Relaxed structures from a DFT study of gaseous Ti(C5Me5); name: (pentamethylcyclopentadienyl)titanium

They can include metastable forms and fragments. An ion may have rearranged or come apart. Learned potentials proposed many of the starting structures.

The neutral form of Ti(C5Me5) (10 C, 15 H and 1 Ti atoms, quartet), relaxed in ωB97X-D3(BJ):
26
pbc="F F F"
Ti -0.144 -1.154 -1.615
C -1.365 2.035 -1.178
C -0.611 0.909 -0.525
C -1.179 -0.134 0.26
C -2.637 -0.301 0.59
C -0.119 -0.975 0.712
C -0.257 -2.159 1.631
C 1.109 -0.448 0.204
C 2.487 -0.97 0.507
C 0.8 0.718 -0.563
C 1.8 1.622 -1.232
H -2.391 1.739 -1.442
H -1.437 2.905 -0.503
H -0.87 2.376 -2.099
H -2.907 -1.36 0.715
H -2.891 0.216 1.531
H -3.283 0.116 -0.198
H -0.158 -1.853 2.687
H -1.237 -2.647 1.521
H 0.515 -2.918 1.436
H 2.891 -0.508 1.425
H 2.485 -2.059 0.662
H 3.194 -0.751 -0.307
H 2.157 2.4 -0.535
H 2.683 1.066 -1.58
H 1.366 2.135 -2.103

The cation of Ti(C5Me5) (10 C, 15 H and 1 Ti atoms, charge +1, triplet), relaxed in ωB97X-D3(BJ):
26
pbc="F F F"
Ti 0.194 1.576 -1.068
C 2.382 -1.001 -0.853
C 1.067 -0.437 -0.392
C -0.207 -0.686 -0.984
C -0.469 -1.557 -2.182
C -1.197 0.005 -0.219
C -2.684 -0.04 -0.446
C -0.532 0.684 0.855
C -1.199 1.45 1.965
C 0.871 0.41 0.745
C 1.935 0.858 1.709
H 2.583 -1.957 -0.342
H 2.389 -1.204 -1.933
H 3.224 -0.33 -0.623
H -1.351 -1.226 -2.749
H 0.39 -1.587 -2.868
H -0.663 -2.593 -1.859
H -3.13 -0.868 0.129
H -2.936 -0.208 -1.503
H -3.181 0.884 -0.118
H -0.547 2.236 2.374
H -2.138 1.92 1.638
H -1.449 0.772 2.797
H 1.698 1.831 2.164
H 2.922 0.934 1.23
H 2.03 0.132 2.533

The anion of Ti(C5Me5) (10 C, 15 H and 1 Ti atoms, charge -1, triplet), relaxed in ωB97X-D3(BJ):
26
pbc="F F F"
Ti -0.161 -1.143 -1.708
C -1.361 2.044 -1.159
C -0.611 0.904 -0.524
C -1.175 -0.13 0.275
C -2.636 -0.294 0.597
C -0.117 -0.96 0.734
C -0.256 -2.161 1.629
C 1.106 -0.443 0.22
C 2.484 -0.976 0.504
C 0.802 0.713 -0.558
C 1.802 1.624 -1.216
H -2.397 1.759 -1.397
H -1.399 2.926 -0.492
H -0.889 2.359 -2.103
H -2.886 -1.345 0.801
H -2.924 0.299 1.485
H -3.27 0.032 -0.242
H -0.143 -1.888 2.695
H -1.239 -2.64 1.508
H 0.504 -2.924 1.397
H 2.938 -0.477 1.381
H 2.461 -2.057 0.708
H 3.158 -0.824 -0.353
H 2.132 2.427 -0.53
H 2.698 1.072 -1.539
H 1.38 2.104 -2.112
